Relaxed structures from a DFT study of cyclo[C(CCH)CCHCHCH] adsorbed on Rh(211)

They can include metastable forms and reference structures, such as a clean host or a free molecule. Learned potentials proposed many of the starting structures, and made any amorphous part.

A slab (C7H4Rh72), relaxed in rev-vdW-DF2 with the first 36 atoms held:
83
Lattice="10.4379 0 0 -2.0876 10.227 0 0 0 25" pbc="T T F"
Rh 9.394 0.852 6
Rh 7.307 2.557 6
Rh 5.219 4.261 6
Rh 3.131 5.966 6
Rh 1.044 7.67 6
Rh -1.044 9.375 6
Rh 3.479 0 6.778
Rh 1.392 1.704 6.778
Rh -0.696 3.409 6.778
Rh 7.654 5.114 6.778
Rh 5.567 6.818 6.778
Rh 3.479 8.523 6.778
Rh 5.915 0.852 7.556
Rh 3.827 2.557 7.556
Rh 1.74 4.261 7.556
Rh -0.348 5.966 7.556
Rh 8.002 7.67 7.556
Rh 5.915 9.375 7.556
Rh 0 0 8.334
Rh 8.35 1.704 8.334
Rh 6.263 3.409 8.334
Rh 4.175 5.114 8.334
Rh 2.088 6.818 8.334
Rh 0 8.523 8.334
Rh 2.436 0.852 9.112
Rh 0.348 2.557 9.112
Rh 8.698 4.261 9.112
Rh 6.611 5.966 9.112
Rh 4.523 7.67 9.112
Rh 2.436 9.375 9.112
Rh 6.959 0 9.89
Rh 4.871 1.704 9.89
Rh 2.783 3.409 9.89
Rh 0.696 5.114 9.89
Rh -1.392 6.818 9.89
Rh 6.959 8.523 9.89
Rh 9.394 0.851 10.636
Rh 1.022 7.66 10.637
Rh -1.043 9.387 10.63
Rh 7.289 2.539 10.671
Rh 5.207 4.248 10.666
Rh 3.123 5.95 10.658
Rh 1.377 1.688 11.402
Rh 9.72 3.385 11.4
Rh 7.64 5.095 11.406
Rh 5.558 6.808 11.409
Rh 3.46 8.495 11.411
Rh 1.378 10.2 11.398
Rh 5.911 0.857 12.192
Rh 3.837 2.549 12.178
Rh 1.738 4.242 12.183
Rh -0.349 5.959 12.171
Rh 8.006 7.684 12.16
Rh 5.907 9.367 12.171
Rh 8.35 1.696 13.031
Rh 2.041 6.864 13.038
Rh -0.018 8.535 13.017
Rh 8.33 10.215 13.027
Rh 6.262 3.394 13.108
Rh 4.15 5.097 13.055
Rh 2.402 0.799 13.688
Rh 0.305 2.536 13.708
Rh 8.738 4.249 13.698
Rh 2.422 9.391 13.715
Rh 6.688 5.973 13.765
Rh 4.509 7.67 13.82
Rh 0.739 5.114 14.441
Rh 9.047 6.8 14.409
Rh 6.944 8.488 14.413
Rh 4.855 10.178 14.415
Rh 4.795 1.613 14.503
Rh 2.672 3.224 14.45
C 3.632 6.187 14.911
C 5.735 4.733 14.974
C 2.221 6.442 15.045
C 4.335 5.01 15.329
C 6.07 3.449 15.561
H 7.086 3.111 15.764
H 1.879 7.17 15.799
C 3.803 3.876 16.102
C 4.904 2.914 16.233
H 3.062 4.015 16.896
H 4.971 2.213 17.07

A slab (C7H4Rh72), relaxed in rev-vdW-DF2 with the first 36 atoms held:
83
Lattice="10.4379 0 0 -2.0876 10.227 0 0 0 25" pbc="T T F"
Rh 9.394 0.852 6
Rh 7.307 2.557 6
Rh 5.219 4.261 6
Rh 3.131 5.966 6
Rh 1.044 7.67 6
Rh -1.044 9.375 6
Rh 3.479 0 6.778
Rh 1.392 1.704 6.778
Rh -0.696 3.409 6.778
Rh 7.654 5.114 6.778
Rh 5.567 6.818 6.778
Rh 3.479 8.523 6.778
Rh 5.915 0.852 7.556
Rh 3.827 2.557 7.556
Rh 1.74 4.261 7.556
Rh -0.348 5.966 7.556
Rh 8.002 7.67 7.556
Rh 5.915 9.375 7.556
Rh 0 0 8.334
Rh 8.35 1.704 8.334
Rh 6.263 3.409 8.334
Rh 4.175 5.114 8.334
Rh 2.088 6.818 8.334
Rh 0 8.523 8.334
Rh 2.436 0.852 9.112
Rh 0.348 2.557 9.112
Rh 8.698 4.261 9.112
Rh 6.611 5.966 9.112
Rh 4.523 7.67 9.112
Rh 2.436 9.375 9.112
Rh 6.959 0 9.89
Rh 4.871 1.704 9.89
Rh 2.783 3.409 9.89
Rh 0.696 5.114 9.89
Rh -1.392 6.818 9.89
Rh 6.959 8.523 9.89
Rh 9.398 0.858 10.632
Rh 3.135 5.943 10.632
Rh 1.021 7.665 10.619
Rh -1.06 9.374 10.636
Rh 7.298 2.553 10.65
Rh 5.211 4.253 10.66
Rh 9.729 3.381 11.412
Rh 7.632 5.087 11.41
Rh 5.54 6.791 11.427
Rh 3.462 8.508 11.402
Rh 1.369 10.202 11.419
Rh 1.401 1.668 11.455
Rh 5.896 0.84 12.178
Rh 3.82 2.554 12.2
Rh 1.748 4.232 12.177
Rh -0.363 5.944 12.164
Rh 7.986 7.668 12.176
Rh 5.911 9.383 12.16
Rh 2.08 6.826 12.895
Rh 10.401 0.003 12.989
Rh 8.341 1.708 13.022
Rh 6.246 3.42 13.039
Rh -0.012 8.521 12.984
Rh 4.129 5.128 13.236
Rh 0.326 2.533 13.717
Rh 8.708 4.255 13.723
Rh 6.644 5.941 13.726
Rh 4.54 7.647 13.789
Rh 2.487 9.394 13.796
Rh 2.405 0.771 13.936
Rh 4.885 1.728 14.425
Rh 0.731 5.109 14.427
Rh -1.377 6.815 14.435
Rh 6.929 8.483 14.411
Rh 4.907 10.208 14.412
Rh 2.71 3.317 14.458
C 3.479 6.269 14.94
C 2.063 6.625 14.931
C 0.016 8.203 15.033
C 1.454 7.908 15.299
C -0.232 9.566 15.568
H 3.985 5.939 15.863
C 2.05 9.091 15.896
H -1.22 9.906 15.882
C 0.996 10.092 16.067
H 2.965 9.089 16.491
H 3.167 0.709 16.751

A slab (C7H4Rh72), relaxed in rev-vdW-DF2 with the first 36 atoms held:
83
Lattice="10.4379 0 0 -2.0876 10.227 0 0 0 25" pbc="T T F"
Rh 9.394 0.852 6
Rh 7.307 2.557 6
Rh 5.219 4.261 6
Rh 3.131 5.966 6
Rh 1.044 7.67 6
Rh -1.044 9.375 6
Rh 3.479 0 6.778
Rh 1.392 1.704 6.778
Rh -0.696 3.409 6.778
Rh 7.654 5.114 6.778
Rh 5.567 6.818 6.778
Rh 3.479 8.523 6.778
Rh 5.915 0.852 7.556
Rh 3.827 2.557 7.556
Rh 1.74 4.261 7.556
Rh -0.348 5.966 7.556
Rh 8.002 7.67 7.556
Rh 5.915 9.375 7.556
Rh 0 0 8.334
Rh 8.35 1.704 8.334
Rh 6.263 3.409 8.334
Rh 4.175 5.114 8.334
Rh 2.088 6.818 8.334
Rh 0 8.523 8.334
Rh 2.436 0.852 9.112
Rh 0.348 2.557 9.112
Rh 8.698 4.261 9.112
Rh 6.611 5.966 9.112
Rh 4.523 7.67 9.112
Rh 2.436 9.375 9.112
Rh 6.959 0 9.89
Rh 4.871 1.704 9.89
Rh 2.783 3.409 9.89
Rh 0.696 5.114 9.89
Rh -1.392 6.818 9.89
Rh 6.959 8.523 9.89
Rh 9.384 0.842 10.638
Rh 7.299 2.544 10.642
Rh 5.212 4.258 10.645
Rh -1.054 9.363 10.639
Rh 3.118 5.958 10.66
Rh 1.031 7.655 10.656
Rh 1.374 1.678 11.431
Rh 9.743 3.368 11.433
Rh 7.643 5.08 11.413
Rh 5.545 6.787 11.4
Rh 3.452 8.487 11.413
Rh 1.363 10.222 11.42
Rh 5.921 0.856 12.157
Rh 3.816 2.561 12.177
Rh 1.725 4.245 12.196
Rh -0.341 5.939 12.163
Rh 7.981 7.648 12.162
Rh 5.909 9.36 12.173
Rh 8.341 1.696 12.997
Rh 6.259 3.419 13.011
Rh 4.149 5.12 13.033
Rh 0.031 8.551 13.003
Rh 8.357 10.186 12.998
Rh 2.066 6.849 13.21
Rh 8.693 4.178 13.714
Rh 6.55 5.952 13.704
Rh 4.543 7.661 13.717
Rh 2.533 9.406 13.705
Rh 0.307 2.46 13.85
Rh 2.554 0.894 13.857
Rh 4.959 1.721 14.412
Rh 2.806 3.454 14.431
Rh 8.924 6.644 14.391
Rh 4.893 10.212 14.417
Rh 0.654 5.088 14.456
Rh 6.983 8.527 14.453
C -0.076 7.895 14.967
C -1.892 9.762 15.021
C 1.09 7.059 15.081
C -0.507 9.239 15.273
C 0.182 0.94 15.528
C 2.367 0.087 15.857
C 1.518 1.23 16.008
H 9.727 1.384 15.978
H 1.738 7.103 15.973
H 1.226 10.169 16.38
H 1.771 2.096 16.622

A slab (C7H4Rh72), relaxed in rev-vdW-DF2 with the first 36 atoms held:
83
Lattice="10.4379 0 0 -2.0876 10.227 0 0 0 25" pbc="T T F"
Rh 9.394 0.852 6
Rh 7.307 2.557 6
Rh 5.219 4.261 6
Rh 3.131 5.966 6
Rh 1.044 7.67 6
Rh -1.044 9.375 6
Rh 3.479 0 6.778
Rh 1.392 1.704 6.778
Rh -0.696 3.409 6.778
Rh 7.654 5.114 6.778
Rh 5.567 6.818 6.778
Rh 3.479 8.523 6.778
Rh 5.915 0.852 7.556
Rh 3.827 2.557 7.556
Rh 1.74 4.261 7.556
Rh -0.348 5.966 7.556
Rh 8.002 7.67 7.556
Rh 5.915 9.375 7.556
Rh 0 0 8.334
Rh 8.35 1.704 8.334
Rh 6.263 3.409 8.334
Rh 4.175 5.114 8.334
Rh 2.088 6.818 8.334
Rh 0 8.523 8.334
Rh 2.436 0.852 9.112
Rh 0.348 2.557 9.112
Rh 8.698 4.261 9.112
Rh 6.611 5.966 9.112
Rh 4.523 7.67 9.112
Rh 2.436 9.375 9.112
Rh 6.959 0 9.89
Rh 4.871 1.704 9.89
Rh 2.783 3.409 9.89
Rh 0.696 5.114 9.89
Rh -1.392 6.818 9.89
Rh 6.959 8.523 9.89
Rh 7.285 2.543 10.632
Rh 5.201 4.25 10.649
Rh 3.131 5.969 10.637
Rh 1.034 7.65 10.649
Rh 9.392 0.829 10.659
Rh -1.06 9.358 10.667
Rh 1.372 1.684 11.415
Rh 9.726 3.384 11.405
Rh 7.627 5.08 11.408
Rh 5.553 6.797 11.4
Rh 3.465 8.5 11.404
Rh 1.377 10.202 11.402
Rh 5.917 0.835 12.174
Rh 3.824 2.558 12.174
Rh 1.737 4.256 12.171
Rh -0.352 5.96 12.176
Rh 7.999 7.686 12.204
Rh 5.92 9.362 12.18
Rh 8.316 1.773 12.973
Rh 4.158 5.117 13.021
Rh 2.083 6.814 13.036
Rh 0.011 8.524 13.017
Rh 6.235 3.469 13.111
Rh 8.331 10.213 13.154
Rh 2.474 0.839 13.692
Rh 8.715 4.301 13.726
Rh 6.595 5.976 13.71
Rh 4.501 7.646 13.692
Rh 2.44 9.358 13.706
Rh 0.371 2.542 13.819
Rh 4.856 1.677 14.42
Rh 2.764 3.378 14.416
Rh 0.686 5.074 14.415
Rh 9.043 6.776 14.417
Rh 6.903 8.382 14.517
Rh 4.892 10.198 14.502
C 7.609 2.003 14.886
C 9.991 1.124 15.012
C 6.469 2.809 15.063
C 8.593 1.187 15.529
C -1.984 10.143 15.576
H -0.923 9.907 15.672
H 6.335 3.452 15.944
C 8.325 0.027 16.35
C 7.434 9.429 16.325
H 7.673 8.698 17.101
H 5.447 10.16 17.095
